Relaxed surfaces of LiNiVO4 (P4322)

Miller indices refer to the conventional cell with roughly a = 5.8 Å, c = 8.2 Å. A slab's termination, or an adsorbate's site, needn't be the most stable one. Unless it was free, the lattice is the bulk crystal's, which may come from another functional.

A (100) slab with OH added as an adsorbate (1 H, 16 Li, 16 Ni, 65 O and 16 V atoms, net moment 1 μB), relaxed in r2SCAN with the first 78 atoms held:
114
Lattice="8.1876 0 0 0 11.5401 0 0 0 26.1006" pbc="T T F"
O 6.428 1.449 6.076
O 5.783 4.318 6.071
O 6.428 7.219 6.076
O 5.783 10.088 6.071
Li 4.608 1.387 6.197
Li 4.608 7.157 6.197
O 3.953 0.001 7.391
O 3.904 2.825 7.357
V 4.964 4.315 7.423
O 3.953 5.771 7.391
O 3.904 8.595 7.357
V 4.965 10.086 7.423
O 0.112 0.085 7.5
V 7.282 1.464 7.457
O 0.148 2.901 7.464
O 0.112 5.855 7.5
V 7.282 7.234 7.457
O 0.148 8.671 7.464
Ni 2.01 2.878 7.683
Ni 2.01 8.648 7.683
Li 2.017 0.002 7.772
Li 2.017 5.772 7.772
O 6.116 1.475 8.825
O 6.11 4.295 8.8
Ni 8.122 4.39 8.827
O 6.116 7.245 8.825
O 6.11 10.065 8.8
Ni 8.122 10.16 8.827
Ni 4.103 1.383 8.876
Ni 4.103 7.153 8.876
O 2.078 1.47 9.015
O 2.017 4.308 8.995
O 2.078 7.24 9.015
O 2.017 10.078 8.995
O 0.042 0.039 10.324
Li 6.131 0.005 10.313
O 4.097 2.901 10.298
Ni 6.124 2.892 10.309
O 8.155 2.872 10.302
O 4.022 5.73 10.323
O 0.042 5.809 10.324
Li 6.131 5.776 10.313
O 8.155 8.642 10.302
O 4.097 8.671 10.298
Ni 6.124 8.662 10.309
O 4.022 11.5 10.323
V 0.98 1.461 10.398
V 3.079 4.311 10.396
V 0.98 7.231 10.398
V 3.079 10.081 10.396
Li 4.086 1.384 11.812
O 1.93 1.482 11.813
O 6.221 1.491 11.792
O 2.128 4.283 11.808
O 6.024 4.292 11.788
Li 8.18 4.39 11.789
Li 4.086 7.154 11.811
O 1.93 7.252 11.812
O 6.221 7.261 11.792
O 2.128 10.053 11.808
O 6.024 10.062 11.788
Li 8.18 10.16 11.789
V 7.173 1.463 13.205
V 5.074 4.313 13.202
V 7.173 7.233 13.205
V 5.074 10.083 13.202
O 8.116 0.044 13.278
O 0.003 2.873 13.303
Ni 2.03 2.882 13.292
O 4.061 2.902 13.299
O 4.136 5.735 13.276
Li 2.037 5.769 13.288
O 8.116 5.814 13.278
O 0.003 8.643 13.303
Ni 2.03 8.652 13.292
O 4.061 8.672 13.299
Li 2.037 11.539 13.288
O 4.136 11.505 13.276
O 6.161 4.296 14.589
O 6.119 7.198 14.613
O 6.174 10.076 14.583
O 6.127 1.545 14.665
O 2.012 4.292 14.724
Ni 8.186 4.402 14.696
Ni 0.013 10.14 14.723
Ni 4.053 1.385 14.767
O 2.044 1.46 14.784
Ni 4.045 7.142 14.771
O 2.042 7.254 14.775
O 2.029 10.067 14.778
Li 6.116 0.007 15.833
Ni 6.116 8.645 15.903
Ni 6.134 2.922 16.011
V 0.884 1.41 16.14
O 4.293 2.862 16.117
O 8.006 2.893 16.076
V 3.13 4.283 16.115
Li 6.091 5.614 16.081
O 4.099 5.678 16.106
O 4.254 8.636 16.135
V 3.202 10.073 16.141
O 4.216 11.456 16.093
O 8.112 5.778 16.152
V 0.902 7.228 16.16
O 8.005 8.71 16.229
O 8.058 11.507 16.205
O 6.262 4.076 17.43
Li 0.237 4.327 17.449
O 2.203 4.263 17.446
Li 0.527 10.11 17.406
O 1.671 1.465 17.511
O 1.71 7.233 17.521
O 2.349 10.101 17.524
H 5.459 3.993 17.957

A (100) slab with OH added as an adsorbate (1 H, 16 Li, 16 Ni, 65 O and 16 V atoms, net moment 1 μB), relaxed in r2SCAN with the first 78 atoms held:
114
Lattice="8.1876 0 0 0 11.5401 0 0 0 26.1006" pbc="T T F"
O 6.428 1.449 6.076
O 5.783 4.318 6.071
O 6.428 7.219 6.076
O 5.783 10.088 6.071
Li 4.608 1.387 6.197
Li 4.608 7.157 6.197
O 3.953 0.001 7.391
O 3.904 2.825 7.357
V 4.964 4.315 7.423
O 3.953 5.771 7.391
O 3.904 8.595 7.357
V 4.965 10.086 7.423
O 0.112 0.085 7.5
V 7.282 1.464 7.457
O 0.148 2.901 7.464
O 0.112 5.855 7.5
V 7.282 7.234 7.457
O 0.148 8.671 7.464
Ni 2.01 2.878 7.683
Ni 2.01 8.648 7.683
Li 2.017 0.002 7.772
Li 2.017 5.772 7.772
O 6.116 1.475 8.825
O 6.11 4.295 8.8
Ni 8.122 4.39 8.827
O 6.116 7.245 8.825
O 6.11 10.065 8.8
Ni 8.122 10.16 8.827
Ni 4.103 1.383 8.876
Ni 4.103 7.153 8.876
O 2.078 1.47 9.015
O 2.017 4.308 8.995
O 2.078 7.24 9.015
O 2.017 10.078 8.995
O 0.042 0.039 10.324
Li 6.131 0.005 10.313
O 4.097 2.901 10.298
Ni 6.124 2.892 10.309
O 8.155 2.872 10.302
O 4.022 5.73 10.323
O 0.042 5.809 10.324
Li 6.131 5.776 10.313
O 8.155 8.642 10.302
O 4.097 8.671 10.298
Ni 6.124 8.662 10.309
O 4.022 11.5 10.323
V 0.98 1.461 10.398
V 3.079 4.311 10.396
V 0.98 7.231 10.398
V 3.079 10.081 10.396
Li 4.086 1.384 11.812
O 1.93 1.482 11.813
O 6.221 1.491 11.792
O 2.128 4.283 11.808
O 6.024 4.292 11.788
Li 8.18 4.39 11.789
Li 4.086 7.154 11.811
O 1.93 7.252 11.812
O 6.221 7.261 11.792
O 2.128 10.053 11.808
O 6.024 10.062 11.788
Li 8.18 10.16 11.789
V 7.173 1.463 13.205
V 5.074 4.313 13.202
V 7.173 7.233 13.205
V 5.074 10.083 13.202
O 8.116 0.044 13.278
O 0.003 2.873 13.303
Ni 2.03 2.882 13.292
O 4.061 2.902 13.299
O 4.136 5.735 13.276
Li 2.037 5.769 13.288
O 8.116 5.814 13.278
O 0.003 8.643 13.303
Ni 2.03 8.652 13.292
O 4.061 8.672 13.299
Li 2.037 11.539 13.288
O 4.136 11.505 13.276
O 6.109 1.481 14.6
O 6.138 4.239 14.649
O 6.093 7.227 14.592
O 6.156 10.107 14.593
Ni 4.057 1.364 14.744
Ni 8.18 4.409 14.707
Ni 0.008 10.154 14.749
O 2.036 1.508 14.798
O 2.019 4.318 14.754
Ni 4.024 7.172 14.77
O 2.022 7.25 14.791
O 2.018 10.067 14.764
Li 6.113 5.775 15.837
Ni 6.109 8.675 15.902
Ni 6.093 2.877 16.005
Li 6.118 0.171 16.091
V 0.868 1.513 16.13
O 4.255 2.891 16.052
V 3.177 4.338 16.111
O 4.183 5.71 16.115
O 4.242 8.645 16.134
V 3.165 10.06 16.144
O 4.147 11.461 16.094
O 8.134 0.054 16.15
O 7.976 2.994 16.156
O 8.031 5.777 16.19
V 0.86 7.242 16.169
O 7.985 8.689 16.173
O 6.065 1.741 17.406
Li 0.485 4.441 17.407
O 2.316 4.278 17.488
O 1.666 7.214 17.531
O 2.322 10.068 17.536
O 1.621 1.425 17.553
H 5.128 1.702 17.649
Li 0.902 11.146 17.844

A (100) slab (16 Li, 16 Ni, 64 O and 16 V atoms), relaxed in HSE06+D4 with the first 78 atoms held:
112
Lattice="8.1876 0 0 0 11.5401 0 0 0 26.1006" pbc="T T F"
O 6.428 1.449 6.076
O 5.783 4.318 6.071
O 6.428 7.219 6.076
O 5.783 10.088 6.071
Li 4.608 1.387 6.197
Li 4.608 7.157 6.197
O 3.953 0.001 7.391
O 3.904 2.825 7.357
V 4.964 4.315 7.423
O 3.953 5.771 7.391
O 3.904 8.595 7.357
V 4.965 10.086 7.423
O 0.112 0.085 7.5
V 7.282 1.464 7.457
O 0.148 2.901 7.464
O 0.112 5.855 7.5
V 7.282 7.234 7.457
O 0.148 8.671 7.464
Ni 2.01 2.878 7.683
Ni 2.01 8.648 7.683
Li 2.017 0.002 7.772
Li 2.017 5.772 7.772
O 6.116 1.475 8.825
O 6.11 4.295 8.8
Ni 8.122 4.39 8.827
O 6.116 7.245 8.825
O 6.11 10.065 8.8
Ni 8.122 10.16 8.827
Ni 4.103 1.383 8.876
Ni 4.103 7.153 8.876
O 2.078 1.47 9.015
O 2.017 4.308 8.995
O 2.078 7.24 9.015
O 2.017 10.078 8.995
O 0.042 0.039 10.324
Li 6.131 0.005 10.313
O 4.097 2.901 10.298
Ni 6.124 2.892 10.309
O 8.155 2.872 10.302
O 4.022 5.73 10.323
O 0.042 5.809 10.324
Li 6.131 5.776 10.313
O 8.155 8.642 10.302
O 4.097 8.671 10.298
Ni 6.124 8.662 10.309
O 4.022 11.5 10.323
V 0.98 1.461 10.398
V 3.079 4.311 10.396
V 0.98 7.231 10.398
V 3.079 10.081 10.396
Li 4.086 1.384 11.812
O 1.93 1.482 11.813
O 6.221 1.491 11.792
O 2.128 4.283 11.808
O 6.024 4.292 11.788
Li 8.18 4.39 11.789
Li 4.086 7.154 11.811
O 1.93 7.252 11.812
O 6.221 7.261 11.792
O 2.128 10.053 11.808
O 6.024 10.062 11.788
Li 8.18 10.16 11.789
V 7.173 1.463 13.205
V 5.074 4.313 13.202
V 7.173 7.233 13.205
V 5.074 10.083 13.202
O 8.116 0.044 13.278
O 0.003 2.873 13.303
Ni 2.03 2.882 13.292
O 4.061 2.902 13.299
O 4.136 5.735 13.276
Li 2.037 5.769 13.288
O 8.116 5.814 13.278
O 0.003 8.643 13.303
Ni 2.03 8.652 13.292
O 4.061 8.672 13.299
Li 2.037 11.539 13.288
O 4.136 11.505 13.276
O 6.131 1.463 14.586
O 6.154 4.307 14.565
O 6.131 7.233 14.586
O 6.154 10.077 14.565
Ni 0.017 4.393 14.728
Ni 0.017 10.163 14.728
Ni 4.012 1.379 14.788
O 1.989 1.47 14.821
O 2.042 4.307 14.79
Ni 4.012 7.149 14.788
O 1.989 7.24 14.82
O 2.042 10.077 14.79
Li 6.113 -0.001 15.799
Li 6.113 5.769 15.799
Ni 6.103 2.896 15.916
Ni 6.103 8.666 15.916
O 4.234 2.881 16.141
V 3.196 4.31 16.144
O 4.222 5.663 16.108
O 4.234 8.651 16.14
V 3.196 10.08 16.144
O 4.223 11.433 16.108
O 8.035 0.016 16.22
V 0.858 1.456 16.182
O 8.035 5.786 16.22
V 0.858 7.226 16.182
O 7.998 2.943 16.254
O 7.998 8.713 16.254
Li 0.529 4.39 17.378
Li 0.529 10.16 17.378
O 1.671 1.451 17.516
O 2.343 4.33 17.508
O 1.671 7.221 17.516
O 2.343 10.1 17.508

A (100) slab with OH added as an adsorbate (1 H, 16 Li, 16 Ni, 65 O and 16 V atoms, net moment 1 μB), relaxed in HSE06+D4 with the first 78 atoms held:
114
Lattice="8.1876 0 0 0 11.5401 0 0 0 26.1006" pbc="T T F"
O 6.428 1.449 6.076
O 5.783 4.318 6.071
O 6.428 7.219 6.076
O 5.783 10.088 6.071
Li 4.608 1.387 6.197
Li 4.608 7.157 6.197
O 3.953 0.001 7.391
O 3.904 2.825 7.357
V 4.964 4.315 7.423
O 3.953 5.771 7.391
O 3.904 8.595 7.357
V 4.965 10.086 7.423
O 0.112 0.085 7.5
V 7.282 1.464 7.457
O 0.148 2.901 7.464
O 0.112 5.855 7.5
V 7.282 7.234 7.457
O 0.148 8.671 7.464
Ni 2.01 2.878 7.683
Ni 2.01 8.648 7.683
Li 2.017 0.002 7.772
Li 2.017 5.772 7.772
O 6.116 1.475 8.825
O 6.11 4.295 8.8
Ni 8.122 4.39 8.827
O 6.116 7.245 8.825
O 6.11 10.065 8.8
Ni 8.122 10.16 8.827
Ni 4.103 1.383 8.876
Ni 4.103 7.153 8.876
O 2.078 1.47 9.015
O 2.017 4.308 8.995
O 2.078 7.24 9.015
O 2.017 10.078 8.995
O 0.042 0.039 10.324
Li 6.131 0.005 10.313
O 4.097 2.901 10.298
Ni 6.124 2.892 10.309
O 8.155 2.872 10.302
O 4.022 5.73 10.323
O 0.042 5.809 10.324
Li 6.131 5.776 10.313
O 8.155 8.642 10.302
O 4.097 8.671 10.298
Ni 6.124 8.662 10.309
O 4.022 11.5 10.323
V 0.98 1.461 10.398
V 3.079 4.311 10.396
V 0.98 7.231 10.398
V 3.079 10.081 10.396
Li 4.086 1.384 11.812
O 1.93 1.482 11.813
O 6.221 1.491 11.792
O 2.128 4.283 11.808
O 6.024 4.292 11.788
Li 8.18 4.39 11.789
Li 4.086 7.154 11.811
O 1.93 7.252 11.812
O 6.221 7.261 11.792
O 2.128 10.053 11.808
O 6.024 10.062 11.788
Li 8.18 10.16 11.789
V 7.173 1.463 13.205
V 5.074 4.313 13.202
V 7.173 7.233 13.205
V 5.074 10.083 13.202
O 8.116 0.044 13.278
O 0.003 2.873 13.303
Ni 2.03 2.882 13.292
O 4.061 2.902 13.299
O 4.136 5.735 13.276
Li 2.037 5.769 13.288
O 8.116 5.814 13.278
O 0.003 8.643 13.303
Ni 2.03 8.652 13.292
O 4.061 8.672 13.299
Li 2.037 11.539 13.288
O 4.136 11.505 13.276
O 6.142 4.296 14.569
O 6.139 7.199 14.59
O 6.156 10.079 14.561
O 6.145 1.544 14.65
O 2.032 4.297 14.739
Ni 0.005 4.411 14.701
Ni 0.022 10.138 14.726
O 2.02 1.448 14.802
Ni 4.042 1.376 14.776
Ni 4.031 7.137 14.78
O 2.017 7.244 14.793
O 2.051 10.075 14.792
Li 6.116 0 15.804
Ni 6.118 8.643 15.902
Ni 6.133 2.919 16.004
V 0.868 1.408 16.138
O 4.303 2.868 16.115
O 7.991 2.881 16.083
V 3.14 4.279 16.112
Li 6.088 5.597 16.074
O 4.107 5.652 16.116
O 4.248 8.643 16.139
V 3.211 10.072 16.141
O 4.234 11.428 16.102
O 8.099 5.796 16.17
V 0.893 7.226 16.165
O 8.009 8.705 16.242
O 8.047 11.52 16.213
O 6.259 4.061 17.409
Li 0.257 4.334 17.427
O 2.224 4.257 17.43
Li 0.543 10.115 17.381
O 1.646 1.466 17.492
O 1.699 7.228 17.506
O 2.36 10.105 17.506
H 5.457 3.986 17.934
